Relaxed structures from a DFT study of Cu at the coincidence interface of Mo(110) with Ta-terminated WC-type TaN(0001)

They can include metastable forms and reference structures, such as a clean host or a free molecule. Learned potentials proposed many of the starting structures, and made any amorphous part.

A periodic cell (CuMo89N42Ta56), relaxed in r2SCAN with the first 43 atoms held:
188
Lattice="0 7.7175 0 -13.6428 0 0 -0.8689 -1.413 24.5561" pbc="T T T"
Mo -1.758 2.197 0.004
N -2.921 0.584 20.647
N -0.978 2.755 20.648
N -3.889 3.339 20.65
N -1.952 5.534 20.647
N -7.773 -1.166 20.66
N -10.701 -0.664 20.681
N -13.643 -0.034 20.654
N -5.828 1.098 20.654
N -8.746 1.564 20.668
N -11.68 2.104 20.679
N -6.8 3.826 20.656
N -9.723 4.302 20.677
N -12.662 4.89 20.669
N -4.857 6.083 20.653
Ta -3.247 -0.994 22.13
Ta -6.16 -0.54 22.134
Ta -9.056 -0.163 22.14
Ta -11.999 0.39 22.127
Ta -1.297 1.133 22.113
Ta -4.219 1.757 22.135
Ta -7.124 2.152 22.134
Ta -10.029 2.562 22.143
Ta -12.984 3.204 22.12
Ta -2.275 3.939 22.121
Ta -5.192 4.478 22.135
Ta -8.088 4.849 22.136
Ta -11.01 5.319 22.138
Ta -13.963 6.031 22.116
Mo -5.319 0.777 24.472
Mo -13.533 0.854 24.507
Mo -8.064 0.914 24.455
Mo -10.793 0.975 24.521
Mo -3.522 3.332 24.538
Mo -14.448 3.413 24.513
Mo -6.231 3.389 24.458
Mo -11.696 3.512 24.545
Mo -8.98 3.528 24.464
Mo -4.416 5.9 24.501
Mo -12.614 6.034 24.532
Mo -7.147 6.01 24.453
Mo -1.721 5.962 24.546
Mo -9.89 6.125 24.488
Mo -5.383 0.977 2.141
Mo -6.29 3.562 2.138
Mo -7.194 6.145 2.139
Mo -13.559 0.98 2.221
Mo -10.834 1.012 2.185
Mo -8.1 1.007 2.151
Mo -2.656 0.962 2.181
Mo -3.568 3.537 2.173
Mo -0.824 3.54 2.205
Mo -11.745 3.576 2.205
Mo -9.006 3.583 2.162
Mo -12.652 6.136 2.219
Mo -4.477 6.116 2.155
Mo -1.737 6.107 2.192
Mo -9.917 6.157 2.174
Mo -12.644 2.271 4.418
Mo -9.914 2.28 4.408
Mo -7.196 2.276 4.387
Mo -4.477 2.262 4.389
Mo -1.744 2.263 4.414
Mo -13.561 4.843 4.415
Mo -10.821 4.849 4.416
Mo -5.386 4.841 4.389
Mo -2.656 4.831 4.403
Mo -8.103 4.852 4.398
Mo -11.73 7.416 4.419
Mo -9.007 7.428 4.4
Mo -6.295 7.419 4.388
Mo -3.565 7.402 4.395
Mo -0.837 7.413 4.412
Mo -13.549 0.979 6.632
Mo -5.383 0.97 6.638
Mo -2.655 0.978 6.626
Mo -6.29 3.546 6.644
Mo -3.566 3.548 6.628
Mo -11.728 3.56 6.645
Mo -9.004 3.556 6.649
Mo -0.821 3.553 6.636
Mo -12.643 6.131 6.634
Mo -7.197 6.126 6.65
Mo -4.473 6.115 6.633
Mo -1.729 6.117 6.643
Mo -10.824 0.989 6.655
Mo -8.116 0.987 6.664
Mo -9.914 6.134 6.651
Mo -0.823 -0.312 8.821
Mo -1.73 2.246 8.824
Mo -2.634 4.808 8.842
Mo -10.809 4.886 8.847
Mo -11.734 -0.286 8.876
Mo -9.002 -0.287 8.905
Mo -6.287 -0.325 8.885
Mo -3.556 -0.343 8.85
Mo -4.47 2.235 8.857
Mo -12.655 2.276 8.865
Mo -9.943 2.314 8.922
Mo -7.193 2.256 8.894
Mo -13.518 4.826 8.883
Mo -8.098 4.841 8.9
Mo -5.382 4.812 8.869
Mo -2.656 0.907 11.028
Mo -3.562 3.45 11.034
Mo -5.357 0.869 11.1
Mo -13.541 1.027 11.066
Mo -8.107 0.978 11.13
Mo -10.829 1.094 11.095
Mo -6.264 3.465 11.119
Mo -0.84 3.539 11.103
Mo -8.995 3.605 11.12
Cu -11.68 3.665 11.083
Mo -4.458 6.001 11.065
Mo -7.178 6.087 11.131
Mo -1.734 6.097 11.069
Mo -12.644 6.191 11.067
Mo -9.949 6.175 11.11
Ta -9.073 -0.144 13.449
Ta -10.05 2.592 13.427
Ta -12.966 3.193 13.429
Ta -8.104 4.876 13.449
Ta -11.031 5.331 13.45
Ta -6.174 -0.505 13.455
Ta -12.004 0.387 13.463
Ta -1.3 1.119 13.473
Ta -4.229 1.772 13.453
Ta -7.143 2.182 13.454
Ta -2.282 3.929 13.47
Ta -5.203 4.506 13.453
Ta -13.967 6.001 13.482
Ta -3.258 6.721 13.463
N -10.704 -0.657 14.914
N -13.645 -0.042 14.93
N -2.927 0.589 14.938
N -5.837 1.114 14.936
N -8.76 1.582 14.92
N -11.688 2.101 14.906
N -0.971 2.753 14.93
N -3.895 3.346 14.94
N -6.807 3.84 14.934
N -9.727 4.32 14.916
N -12.668 4.886 14.916
N -1.958 5.53 14.944
N -4.865 6.094 14.939
N -7.782 6.568 14.931
Ta -9.089 -0.061 16.346
Ta -12.013 0.485 16.347
Ta -7.142 2.175 16.349
Ta -10.064 2.686 16.341
Ta -12.985 3.254 16.34
Ta -8.114 4.914 16.348
Ta -11.037 5.438 16.344
Ta -6.168 -0.564 16.351
Ta -1.295 1.088 16.351
Ta -4.22 1.661 16.351
Ta -2.269 3.856 16.353
Ta -5.194 4.409 16.351
Ta -13.963 6.03 16.352
Ta -3.246 6.622 16.353
N -10.71 -0.62 17.795
N -13.636 -0.035 17.793
N -2.917 0.552 17.793
N -5.839 1.087 17.794
N -8.762 1.596 17.794
N -11.685 2.143 17.791
N -0.965 2.737 17.792
N -3.892 3.309 17.794
N -6.812 3.828 17.795
N -9.736 4.343 17.793
N -12.66 4.909 17.792
N -1.942 5.506 17.794
N -4.865 6.06 17.795
N -7.786 6.569 17.795
Ta -3.243 -1.099 19.236
Ta -6.163 -0.571 19.238
Ta -9.086 -0.069 19.241
Ta -12.009 0.485 19.239
Ta -1.293 1.088 19.233
Ta -4.217 1.656 19.237
Ta -7.137 2.168 19.238
Ta -10.061 2.68 19.242
Ta -12.984 3.257 19.236
Ta -2.268 3.856 19.234
Ta -5.19 4.404 19.238
Ta -8.111 4.906 19.24
Ta -11.035 5.436 19.242
Ta -13.96 6.031 19.236

A periodic cell (CuMo89N42Ta56), relaxed in r2SCAN with the first 43 atoms held:
188
Lattice="0 7.7175 0 -13.6428 0 0 -0.8689 -1.413 24.5561" pbc="T T T"
Mo -1.758 2.197 0.004
N -2.921 0.584 20.647
N -0.978 2.755 20.648
N -3.889 3.339 20.65
N -1.952 5.534 20.647
N -7.773 -1.166 20.66
N -10.701 -0.664 20.681
N -13.643 -0.034 20.654
N -5.828 1.098 20.654
N -8.746 1.564 20.668
N -11.68 2.104 20.679
N -6.8 3.826 20.656
N -9.723 4.302 20.677
N -12.662 4.89 20.669
N -4.857 6.083 20.653
Ta -3.247 -0.994 22.13
Ta -6.16 -0.54 22.134
Ta -9.056 -0.163 22.14
Ta -11.999 0.39 22.127
Ta -1.297 1.133 22.113
Ta -4.219 1.757 22.135
Ta -7.124 2.152 22.134
Ta -10.029 2.562 22.143
Ta -12.984 3.204 22.12
Ta -2.275 3.939 22.121
Ta -5.192 4.478 22.135
Ta -8.088 4.849 22.136
Ta -11.01 5.319 22.138
Ta -13.963 6.031 22.116
Mo -5.319 0.777 24.472
Mo -13.533 0.854 24.507
Mo -8.064 0.914 24.455
Mo -10.793 0.975 24.521
Mo -3.522 3.332 24.538
Mo -14.448 3.413 24.513
Mo -6.231 3.389 24.458
Mo -11.696 3.512 24.545
Mo -8.98 3.528 24.464
Mo -4.416 5.9 24.501
Mo -12.614 6.034 24.532
Mo -7.147 6.01 24.453
Mo -1.721 5.962 24.546
Mo -9.89 6.125 24.488
Mo -8.102 1.016 2.149
Mo -5.385 0.988 2.141
Mo -6.291 3.569 2.135
Mo -7.198 6.155 2.142
Mo -13.559 0.99 2.22
Mo -10.835 1.021 2.188
Mo -2.656 0.971 2.183
Mo -3.571 3.547 2.169
Mo -11.749 3.588 2.204
Mo -9.01 3.593 2.165
Mo -0.826 3.552 2.208
Mo -12.656 6.148 2.221
Mo -4.479 6.125 2.157
Mo -1.74 6.117 2.191
Mo -9.92 6.168 2.174
Mo -12.649 2.291 4.42
Mo -9.918 2.302 4.408
Mo -7.205 2.297 4.391
Mo -4.48 2.279 4.389
Mo -1.753 2.284 4.408
Mo -13.564 4.864 4.42
Mo -10.826 4.87 4.415
Mo -8.106 4.87 4.394
Mo -5.391 4.858 4.387
Mo -2.659 4.85 4.406
Mo -11.736 7.439 4.42
Mo -9.014 7.447 4.406
Mo -6.298 7.437 4.389
Mo -3.571 7.422 4.394
Mo -0.837 7.434 4.416
Mo -13.561 1.014 6.634
Mo -5.388 1 6.637
Mo -2.65 1.001 6.64
Mo -6.297 3.574 6.643
Mo -3.573 3.579 6.625
Mo -0.828 3.58 6.632
Mo -4.482 6.147 6.63
Mo -12.645 6.161 6.643
Mo -7.203 6.152 6.647
Mo -1.743 6.156 6.635
Mo -10.83 1.021 6.651
Mo -8.111 1.013 6.655
Mo -11.741 3.591 6.654
Mo -9.03 3.593 6.669
Mo -9.92 6.161 6.654
Mo -3.557 -0.302 8.848
Mo -11.727 -0.214 8.845
Mo -1.743 2.293 8.818
Mo -2.649 4.849 8.832
Mo -9.015 -0.256 8.9
Mo -6.296 -0.292 8.881
Mo -0.794 -0.286 8.874
Mo -12.658 2.329 8.868
Mo -9.922 2.333 8.907
Mo -7.202 2.292 8.896
Mo -4.48 2.267 8.854
Mo -5.389 4.848 8.866
Mo -13.576 4.889 8.858
Mo -10.863 4.934 8.92
Mo -8.109 4.874 8.901
Mo -2.661 0.976 11.041
Mo -3.573 3.498 11.024
Mo -5.369 0.901 11.09
Mo -8.103 1.02 11.135
Mo -13.575 1.089 11.066
Mo -10.87 1.101 11.1
Mo -6.275 3.502 11.118
Mo -9.034 3.63 11.131
Mo -0.829 3.632 11.079
Mo -11.757 3.731 11.088
Mo -4.472 6.049 11.057
Mo -7.186 6.11 11.128
Mo -1.769 6.156 11.093
Cu -12.609 6.296 11.084
Mo -9.92 6.257 11.111
Ta -9.062 -0.136 13.448
Ta -10.034 2.568 13.449
Ta -11.014 5.314 13.421
Ta -13.934 5.946 13.43
Ta -6.166 -0.499 13.454
Ta -11.998 0.35 13.451
Ta -1.289 1.054 13.475
Ta -4.22 1.757 13.458
Ta -7.133 2.196 13.457
Ta -12.98 3.134 13.472
Ta -2.268 3.892 13.474
Ta -5.192 4.503 13.452
Ta -8.102 4.883 13.454
Ta -3.248 6.697 13.464
N -10.693 -0.666 14.912
N -13.638 -0.075 14.916
N -2.924 0.567 14.941
N -5.828 1.108 14.938
N -8.747 1.575 14.929
N -11.672 2.083 14.912
N -0.975 2.721 14.935
N -3.891 3.335 14.94
N -6.802 3.84 14.936
N -9.727 4.31 14.915
N -12.654 4.847 14.909
N -1.94 5.512 14.932
N -4.859 6.085 14.939
N -7.773 6.564 14.933
Ta -9.083 -0.069 16.348
Ta -12.006 0.468 16.343
Ta -10.057 2.677 16.346
Ta -12.981 3.237 16.348
Ta -8.11 4.908 16.349
Ta -11.032 5.428 16.339
Ta -13.954 6.01 16.338
Ta -6.161 -0.571 16.351
Ta -1.289 1.069 16.35
Ta -4.215 1.65 16.352
Ta -7.135 2.17 16.352
Ta -2.265 3.843 16.352
Ta -5.188 4.402 16.352
Ta -3.238 6.607 16.352
N -10.706 -0.628 17.792
N -13.631 -0.049 17.788
N -2.913 0.543 17.793
N -5.834 1.082 17.796
N -8.757 1.59 17.796
N -11.68 2.133 17.793
N -0.964 2.725 17.792
N -3.888 3.302 17.794
N -6.808 3.824 17.796
N -9.733 4.338 17.794
N -12.656 4.9 17.789
N -1.936 5.496 17.791
N -4.861 6.053 17.795
N -7.782 6.564 17.796
Ta -3.24 -1.103 19.235
Ta -6.161 -0.574 19.238
Ta -9.084 -0.072 19.242
Ta -12.007 0.48 19.238
Ta -1.29 1.082 19.232
Ta -4.215 1.652 19.237
Ta -7.135 2.165 19.239
Ta -10.059 2.676 19.243
Ta -12.982 3.252 19.237
Ta -2.266 3.851 19.234
Ta -5.188 4.401 19.238
Ta -8.109 4.904 19.24
Ta -11.033 5.432 19.241
Ta -13.957 6.026 19.233

A periodic cell (CuMo89N42Ta56), relaxed in r2SCAN with the first 43 atoms held:
188
Lattice="0 7.7175 0 -13.6428 0 0 -0.8689 -1.413 24.5561" pbc="T T T"
Mo -1.758 2.197 0.004
N -2.921 0.584 20.647
N -0.978 2.755 20.648
N -3.889 3.339 20.65
N -1.952 5.534 20.647
N -7.773 -1.166 20.66
N -10.701 -0.664 20.681
N -13.643 -0.034 20.654
N -5.828 1.098 20.654
N -8.746 1.564 20.668
N -11.68 2.104 20.679
N -6.8 3.826 20.656
N -9.723 4.302 20.677
N -12.662 4.89 20.669
N -4.857 6.083 20.653
Ta -3.247 -0.994 22.13
Ta -6.16 -0.54 22.134
Ta -9.056 -0.163 22.14
Ta -11.999 0.39 22.127
Ta -1.297 1.133 22.113
Ta -4.219 1.757 22.135
Ta -7.124 2.152 22.134
Ta -10.029 2.562 22.143
Ta -12.984 3.204 22.12
Ta -2.275 3.939 22.121
Ta -5.192 4.478 22.135
Ta -8.088 4.849 22.136
Ta -11.01 5.319 22.138
Ta -13.963 6.031 22.116
Mo -5.319 0.777 24.472
Mo -13.533 0.854 24.507
Mo -8.064 0.914 24.455
Mo -10.793 0.975 24.521
Mo -3.522 3.332 24.538
Mo -14.448 3.413 24.513
Mo -6.231 3.389 24.458
Mo -11.696 3.512 24.545
Mo -8.98 3.528 24.464
Mo -4.416 5.9 24.501
Mo -12.614 6.034 24.532
Mo -7.147 6.01 24.453
Mo -1.721 5.962 24.546
Mo -9.89 6.125 24.488
Mo -8.097 1 2.148
Mo -5.382 0.97 2.143
Mo -6.286 3.554 2.134
Mo -7.192 6.137 2.14
Mo -13.557 0.97 2.218
Mo -10.83 1.002 2.186
Mo -2.653 0.954 2.184
Mo -3.567 3.529 2.171
Mo -0.822 3.532 2.206
Mo -11.742 3.567 2.203
Mo -9.003 3.576 2.162
Mo -12.652 6.128 2.22
Mo -9.917 6.149 2.171
Mo -4.475 6.107 2.155
Mo -1.737 6.1 2.19
Mo -4.473 2.249 4.391
Mo -1.742 2.248 4.411
Mo -12.641 2.255 4.413
Mo -9.91 2.264 4.409
Mo -7.194 2.261 4.392
Mo -13.561 4.825 4.411
Mo -10.816 4.831 4.415
Mo -8.097 4.838 4.391
Mo -5.383 4.828 4.388
Mo -2.651 4.815 4.403
Mo -11.725 7.401 4.416
Mo -9.003 7.411 4.399
Mo -6.287 7.402 4.384
Mo -3.563 7.388 4.394
Mo -0.829 7.396 4.418
Mo -5.377 0.948 6.638
Mo -13.543 0.958 6.636
Mo -10.813 0.966 6.645
Mo -8.091 0.957 6.643
Mo -2.65 0.955 6.629
Mo -11.728 3.538 6.637
Mo -8.999 3.535 6.648
Mo -6.285 3.526 6.644
Mo -3.558 3.522 6.631
Mo -0.807 3.523 6.645
Mo -12.631 6.102 6.634
Mo -4.468 6.091 6.632
Mo -1.735 6.1 6.629
Mo -9.909 6.108 6.653
Mo -7.202 6.105 6.66
Mo -3.55 -0.367 8.85
Mo -0.812 -0.347 8.821
Mo -1.714 2.213 8.836
Mo -9.893 2.275 8.849
Mo -13.548 4.811 8.832
Mo -2.632 4.777 8.844
Mo -6.28 -0.354 8.883
Mo -11.732 -0.331 8.867
Mo -9.023 -0.299 8.922
Mo -12.6 2.229 8.893
Mo -7.184 2.229 8.896
Mo -4.467 2.208 8.859
Mo -10.811 4.823 8.882
Mo -8.085 4.816 8.903
Mo -5.373 4.786 8.873
Mo -2.653 0.871 11.025
Mo -3.55 3.407 11.04
Mo -12.604 6.164 11.049
Mo -5.347 0.835 11.103
Mo -13.551 0.936 11.101
Cu -10.753 1.044 11.083
Mo -8.07 0.958 11.125
Mo -6.257 3.446 11.124
Mo -9.03 3.531 11.119
Mo -0.807 3.506 11.091
Mo -11.721 3.593 11.076
Mo -7.183 6.049 11.128
Mo -4.448 5.973 11.074
Mo -1.733 6.049 11.053
Mo -9.899 6.178 11.104
Ta -9.084 -0.125 13.434
Ta -11.993 0.434 13.426
Ta -7.147 2.174 13.449
Ta -10.062 2.598 13.449
Ta -8.112 4.866 13.45
Ta -6.181 -0.517 13.454
Ta -1.313 1.147 13.473
Ta -4.237 1.778 13.454
Ta -13.002 3.227 13.489
Ta -2.293 3.949 13.47
Ta -5.211 4.503 13.453
Ta -11.026 5.357 13.455
Ta -13.969 6.05 13.471
Ta -3.262 6.737 13.458
N -10.72 -0.645 14.904
N -13.643 -0.016 14.924
N -2.931 0.597 14.941
N -5.84 1.113 14.934
N -8.759 1.588 14.919
N -11.698 2.129 14.916
N -0.99 2.766 14.945
N -3.901 3.354 14.941
N -6.814 3.842 14.932
N -9.735 4.322 14.917
N -12.67 4.908 14.926
N -1.958 5.55 14.938
N -4.87 6.099 14.937
N -7.792 6.572 14.924
Ta -6.173 -0.561 16.349
Ta -9.094 -0.055 16.343
Ta -12.016 0.497 16.34
Ta -7.145 2.179 16.348
Ta -10.067 2.692 16.345
Ta -8.119 4.92 16.347
Ta -11.043 5.45 16.347
Ta -1.299 1.098 16.353
Ta -4.225 1.666 16.351
Ta -12.992 3.269 16.355
Ta -2.277 3.868 16.354
Ta -5.199 4.415 16.351
Ta -13.966 6.045 16.351
Ta -3.251 6.629 16.352
N -10.714 -0.612 17.792
N -13.636 -0.027 17.793
N -2.921 0.557 17.794
N -5.842 1.09 17.794
N -8.764 1.599 17.793
N -11.688 2.149 17.794
N -0.971 2.744 17.795
N -3.895 3.314 17.794
N -6.815 3.831 17.794
N -9.739 4.349 17.795
N -12.663 4.92 17.796
N -1.945 5.513 17.794
N -4.868 6.063 17.794
N -7.79 6.574 17.793
Ta -3.245 -1.096 19.235
Ta -6.165 -0.569 19.237
Ta -9.087 -0.066 19.24
Ta -12.011 0.489 19.239
Ta -1.295 1.091 19.233
Ta -4.219 1.659 19.237
Ta -7.138 2.17 19.238
Ta -10.062 2.682 19.243
Ta -12.986 3.261 19.239
Ta -2.27 3.86 19.235
Ta -5.192 4.406 19.237
Ta -8.113 4.908 19.239
Ta -11.037 5.44 19.243
Ta -13.962 6.036 19.236

A periodic cell (CuMo89N42Ta56), relaxed in r2SCAN with the first 43 atoms held:
188
Lattice="0 7.7175 0 -13.6428 0 0 -0.8689 -1.413 24.5561" pbc="T T T"
Mo -1.758 2.197 0.004
N -2.921 0.584 20.647
N -0.978 2.755 20.648
N -3.889 3.339 20.65
N -1.952 5.534 20.647
N -7.773 -1.166 20.66
N -10.701 -0.664 20.681
N -13.643 -0.034 20.654
N -5.828 1.098 20.654
N -8.746 1.564 20.668
N -11.68 2.104 20.679
N -6.8 3.826 20.656
N -9.723 4.302 20.677
N -12.662 4.89 20.669
N -4.857 6.083 20.653
Ta -3.247 -0.994 22.13
Ta -6.16 -0.54 22.134
Ta -9.056 -0.163 22.14
Ta -11.999 0.39 22.127
Ta -1.297 1.133 22.113
Ta -4.219 1.757 22.135
Ta -7.124 2.152 22.134
Ta -10.029 2.562 22.143
Ta -12.984 3.204 22.12
Ta -2.275 3.939 22.121
Ta -5.192 4.478 22.135
Ta -8.088 4.849 22.136
Ta -11.01 5.319 22.138
Ta -13.963 6.031 22.116
Mo -5.319 0.777 24.472
Mo -13.533 0.854 24.507
Mo -8.064 0.914 24.455
Mo -10.793 0.975 24.521
Mo -3.522 3.332 24.538
Mo -14.448 3.413 24.513
Mo -6.231 3.389 24.458
Mo -11.696 3.512 24.545
Mo -8.98 3.528 24.464
Mo -4.416 5.9 24.501
Mo -12.614 6.034 24.532
Mo -7.147 6.01 24.453
Mo -1.721 5.962 24.546
Mo -9.89 6.125 24.488
Mo -5.387 1 2.143
Mo -6.294 3.584 2.135
Mo -7.2 6.165 2.138
Mo -13.564 1.004 2.222
Mo -10.838 1.035 2.189
Mo -8.106 1.029 2.152
Mo -2.659 0.983 2.182
Mo -11.751 3.6 2.207
Mo -9.012 3.604 2.162
Mo -3.572 3.558 2.171
Mo -0.827 3.565 2.207
Mo -4.482 6.138 2.153
Mo -1.742 6.13 2.193
Mo -12.66 6.163 2.22
Mo -9.924 6.18 2.177
Mo -11.741 -0.253 4.419
Mo -9.018 -0.248 4.402
Mo -12.656 2.318 4.421
Mo -9.926 2.325 4.414
Mo -7.211 2.319 4.392
Mo -4.487 2.304 4.387
Mo -1.755 2.311 4.413
Mo -13.571 4.889 4.421
Mo -10.83 4.896 4.415
Mo -8.116 4.896 4.396
Mo -5.395 4.88 4.387
Mo -2.668 4.877 4.401
Mo -3.575 7.445 4.397
Mo -6.304 7.458 4.387
Mo -0.842 7.46 4.42
Mo -5.398 1.037 6.634
Mo -2.665 1.048 6.633
Mo -13.565 1.051 6.64
Mo -11.748 3.63 6.648
Mo -6.304 3.611 6.642
Mo -3.57 3.609 6.637
Mo -0.839 3.622 6.633
Mo -7.213 6.187 6.646
Mo -4.49 6.186 6.626
Mo -1.751 6.189 6.63
Mo -8.118 1.047 6.651
Mo -10.838 1.054 6.656
Mo -9.027 3.625 6.661
Mo -12.66 6.198 6.651
Mo -9.946 6.205 6.672
Mo -3.571 -0.254 8.841
Mo -0.855 -0.21 8.85
Mo -12.649 2.408 8.844
Mo -2.665 4.908 8.82
Mo -11.786 -0.159 8.915
Mo -9.028 -0.217 8.904
Mo -6.307 -0.247 8.876
Mo -7.213 2.331 8.893
Mo -4.482 2.317 8.851
Mo -1.713 2.329 8.868
Mo -9.933 2.371 8.899
Mo -8.12 4.917 8.904
Mo -5.403 4.888 8.859
Mo -13.583 4.95 8.859
Mo -10.845 4.959 8.906
Mo -3.585 3.583 11.025
Mo -4.489 6.107 11.037
Mo -8.111 1.048 11.133
Mo -5.385 0.953 11.081
Mo -2.699 1.056 11.072
Cu -13.545 1.209 11.085
Mo -10.845 1.191 11.1
Mo -6.286 3.539 11.109
Mo -11.792 3.744 11.089
Mo -9.03 3.678 11.137
Mo -0.864 3.715 11.072
Mo -7.198 6.151 11.128
Mo -9.962 6.287 11.129
Mo -1.755 6.254 11.085
Mo -12.685 6.367 11.083
Ta -11.979 0.328 13.417
Ta -1.26 0.99 13.429
Ta -10.021 2.576 13.448
Ta -10.996 5.288 13.449
Ta -6.155 -0.495 13.455
Ta -9.06 -0.128 13.454
Ta -4.212 1.736 13.459
Ta -7.126 2.209 13.456
Ta -12.966 3.095 13.455
Ta -2.254 3.824 13.472
Ta -5.183 4.496 13.455
Ta -8.09 4.9 13.457
Ta -13.952 5.888 13.48
Ta -3.235 6.658 13.471
N -10.693 -0.675 14.91
N -13.623 -0.119 14.911
N -2.908 0.548 14.933
N -5.822 1.102 14.938
N -8.738 1.573 14.933
N -11.66 2.071 14.909
N -0.966 2.684 14.917
N -3.889 3.314 14.941
N -6.793 3.837 14.938
N -9.712 4.303 14.927
N -12.639 4.828 14.912
N -1.945 5.479 14.939
N -4.855 6.075 14.941
N -7.767 6.566 14.936
Ta -9.078 -0.075 16.35
Ta -12.001 0.456 16.336
Ta -1.281 1.048 16.337
Ta -10.051 2.667 16.348
Ta -12.975 3.218 16.343
Ta -11.026 5.418 16.345
Ta -13.95 5.991 16.349
Ta -6.156 -0.577 16.353
Ta -4.207 1.637 16.351
Ta -7.129 2.165 16.352
Ta -2.259 3.822 16.35
Ta -5.183 4.392 16.353
Ta -8.103 4.904 16.353
Ta -3.234 6.594 16.353
N -10.703 -0.634 17.792
N -13.627 -0.058 17.786
N -2.907 0.533 17.79
N -5.83 1.076 17.796
N -8.753 1.585 17.798
N -11.677 2.123 17.79
N -0.959 2.711 17.787
N -3.883 3.292 17.793
N -6.804 3.819 17.797
N -9.728 4.331 17.797
N -12.651 4.888 17.791
N -1.935 5.483 17.792
N -4.857 6.046 17.796
N -7.778 6.561 17.797
Ta -6.159 -0.577 19.239
Ta -9.082 -0.075 19.242
Ta -12.005 0.475 19.237
Ta -1.288 1.076 19.23
Ta -4.212 1.648 19.236
Ta -7.133 2.162 19.24
Ta -10.057 2.673 19.244
Ta -12.98 3.246 19.235
Ta -2.264 3.845 19.233
Ta -5.186 4.398 19.238
Ta -8.107 4.901 19.241
Ta -11.032 5.428 19.242
Ta -13.956 6.02 19.234
Ta -3.238 6.609 19.235
